Relaxed structures: C2/m TaAs2(20-1) on P63/mmc Ru(10-10)

2 cells of TaAs2(20-1) on 4 of Ru(10-10), with [112] along [2-42-3]; the film is strained by +1.3% and −1.9% in the plane and +0.3% along its normal. The learned potential PET-MAD placed the film on the substrate, for up to three pairs of terminations. DFT then relaxed up to 6 Å on each side of the interface, with the rest of the substrate held and the rest of the film rigid, and the same atoms of each slab alone.

The interface (24 As, 40 Ru and 12 Ta atoms), relaxed in r2SCAN+rVV10:
76
Lattice="5.3983 4.2669 0 -5.3983 4.2669 0 0 0 38.4" pbc="T T F"
Ru -2.698 3.196 7.398
Ru 0.001 3.196 7.398
Ru 2.7 3.196 7.398
Ru 0.001 7.463 7.398
Ru -4.047 5.33 8.059
Ru -1.348 5.33 8.059
Ru 1.352 5.33 8.059
Ru 4.051 5.33 8.059
Ru -1.35 3.199 9.583
Ru 1.349 3.199 9.583
Ru -1.35 7.466 9.583
Ru 1.349 7.466 9.583
Ru 0 1.065 10.353
Ru -2.699 5.332 10.353
Ru 0 5.332 10.353
Ru 2.699 5.332 10.353
Ru -2.7 3.2 11.937
Ru -0.001 3.2 11.937
Ru 2.698 3.2 11.937
Ru -0.001 7.466 11.937
Ru -1.35 1.068 12.708
Ru 1.349 1.067 12.705
Ru -1.351 5.334 12.705
Ru 1.351 5.329 12.702
Ru -4.033 3.191 14.276
Ru -1.356 3.198 14.297
Ru 1.335 3.206 14.282
Ru -1.347 7.466 14.278
Ru 0.009 1.069 15.039
Ru -2.719 5.325 15.033
Ru 0 5.341 15.032
Ru 2.708 5.316 15.03
Ru -2.687 3.199 16.573
Ru -0.004 3.186 16.584
Ru 2.692 3.21 16.571
Ru 0.039 7.457 16.558
Ru -1.286 1.035 17.346
Ru 1.352 5.319 17.312
Ru -1.389 5.376 17.279
Ru -4.032 5.343 17.39
As 2.512 2.655 19.001
As 0.061 8.043 18.981
As -0.186 4.56 19.148
As 2.725 6.069 19.204
Ta -0.091 2.058 19.813
Ta -2.783 4.295 19.823
Ta 1.616 4.314 20.995
Ta -1.086 6.419 20.953
As 4.13 4.757 21.549
As 1.414 6.911 21.553
As 1.778 1.704 21.758
As -0.916 3.815 21.793
As 1.45 4.08 23.68
As -1.254 6.209 23.669
As -0.893 1.025 23.884
As -3.593 3.158 23.884
Ta 1.625 1.472 24.493
Ta -1.074 3.605 24.493
Ta 3.292 3.674 25.602
Ta 0.593 5.807 25.602
As -2.282 1.982 26.206
As -4.981 4.116 26.206
As 0.773 3.209 26.423
As -1.926 5.342 26.423
As 3.151 3.458 28.29
As 0.452 5.591 28.29
As -1.891 2.544 28.523
As -4.59 4.678 28.523
Ta 0.626 2.98 29.15
Ta -2.073 5.114 29.15
Ta 2.311 5.198 30.194
Ta -0.389 7.331 30.194
As -0.598 1.315 30.894
As -3.297 3.448 30.894
As 2.529 2.643 31.066
As -0.17 4.777 31.066

The strained slab of C2/m TaAs2(20-1) alone (24 As and 12 Ta atoms), relaxed in r2SCAN+rVV10:
36
Lattice="5.3983 4.2669 0 -5.3983 4.2669 0 0 0 25.6" pbc="T T F"
As 2.437 2.551 6.786
As -0.262 4.684 6.786
As 2.821 5.975 6.903
As 0.122 8.109 6.903
Ta -0.065 2.115 7.622
Ta -2.765 4.249 7.622
Ta 1.603 4.293 8.71
Ta -1.096 6.426 8.71
As 4.13 4.751 9.256
As 1.431 6.885 9.256
As 1.778 1.695 9.53
As -0.921 3.828 9.53
As 1.448 4.07 11.421
As -1.251 6.203 11.421
As -0.895 1.013 11.639
As -3.594 3.146 11.639
Ta 1.624 1.46 12.248
Ta -1.075 3.593 12.248
Ta 3.291 3.661 13.357
Ta 0.592 5.795 13.357
As -2.283 1.97 13.962
As -4.983 4.104 13.962
As 0.772 3.197 14.179
As -1.927 5.33 14.179
As 3.15 3.446 16.045
As 0.451 5.579 16.045
As -1.892 2.532 16.278
As -4.591 4.666 16.278
Ta 0.625 2.968 16.905
Ta -2.075 5.102 16.905
Ta 2.309 5.186 17.949
Ta -0.39 7.319 17.949
As -0.599 1.303 18.65
As -3.298 3.436 18.65
As 2.528 2.631 18.821
As -0.172 4.764 18.821
